Relaxed structures: In0.5Ga0.5P/In0.3125Ga0.6875P on GaAs(001)

Each layer is strained to the substrate's lattice, and an alloy is one quasirandom cell.

A superlattice of the two layers (Ga27In21P48), relaxed in r2SCAN:
96
Lattice="7.9917 0 0 0 7.9917 0 0 0 33.5144" pbc="T T T"
Ga 0.009 4.036 0.68
Ga 3.988 4.027 0.698
In 0.003 7.96 0.689
Ga 3.99 7.953 0.703
P 1.996 4.025 1.975
P 5.994 4.08 2.002
P 5.885 7.898 2.111
P 2.106 7.978 2.084
In 2.04 2.043 3.523
In 5.959 2.03 3.504
Ga 5.953 5.952 3.466
In 2.029 5.962 3.566
P 7.855 5.99 4.856
P 7.99 1.992 4.976
P 4.127 5.886 4.976
P 4.006 2.111 5.097
Ga 4.044 4.037 6.446
In 7.949 4.03 6.437
In 7.94 7.949 6.439
In 4.038 7.959 6.44
P 2.105 4.106 7.792
P 5.89 3.999 7.916
P 1.993 7.879 7.904
P 5.989 0.005 8.029
Ga 2.035 5.957 9.247
In 2.029 2.03 9.254
Ga 5.955 2.034 9.272
Ga 5.963 5.965 9.261
P 0 5.892 10.509
P 7.879 2.104 10.615
P 4.001 5.99 10.612
P 4.103 1.993 10.718
Ga 4.03 4.025 11.962
Ga 7.946 4.034 11.953
Ga 4.039 7.953 11.979
In 7.948 7.96 11.98
P 1.993 3.989 13.179
P 2.11 0.013 13.303
P 5.985 4.104 13.329
P 5.877 7.877 13.452
In 2.03 5.953 14.741
In 2.045 2.046 14.781
In 5.951 2.035 14.803
Ga 5.943 5.947 14.819
P 7.913 5.985 16.117
P 0.011 1.996 16.243
P 4.052 5.875 16.258
P 3.988 2.121 16.385
In 0.013 4.032 17.705
In 0.014 7.945 17.695
In 3.982 7.957 17.705
Ga 3.989 4.039 17.753
P 5.911 4.093 19.115
P 2.082 4.015 19.191
P 5.997 7.895 19.184
P 1.995 7.978 19.263
Ga 2.012 2.012 20.539
In 5.983 2.014 20.541
Ga 5.981 5.98 20.519
Ga 2.012 5.983 20.552
P 7.972 5.978 21.837
P 0.096 2.005 21.938
P 4.016 5.992 21.856
P 3.901 1.996 21.957
Ga 0 4.023 23.196
Ga 3.996 4.025 23.198
Ga 0 7.956 23.198
Ga 3.996 7.957 23.2
P 5.98 0.003 24.537
P 5.993 3.993 24.517
P 1.998 4.099 24.462
P 2.008 7.887 24.482
Ga 2.01 5.98 25.847
Ga 5.983 5.98 25.849
In 2.014 2.009 25.868
Ga 5.979 2.013 25.868
P 0.014 5.994 27.113
P 7.891 1.992 27.23
P 3.982 5.915 27.183
P 4.095 2.088 27.302
Ga 4 4.04 28.64
In 0.011 4.032 28.688
In 0.011 7.95 28.698
In 3.995 7.959 28.686
P 5.88 4.116 30.049
P 2.123 3.993 30.11
P 2.008 0.013 30.247
P 5.995 7.874 30.188
Ga 2.049 2.041 31.523
In 5.964 2.039 31.477
Ga 2.039 5.96 31.476
Ga 5.956 5.952 31.51
P 0.008 5.886 32.74
P 0.088 2.111 32.846
P 3.989 5.987 32.856
P 3.929 1.998 32.963
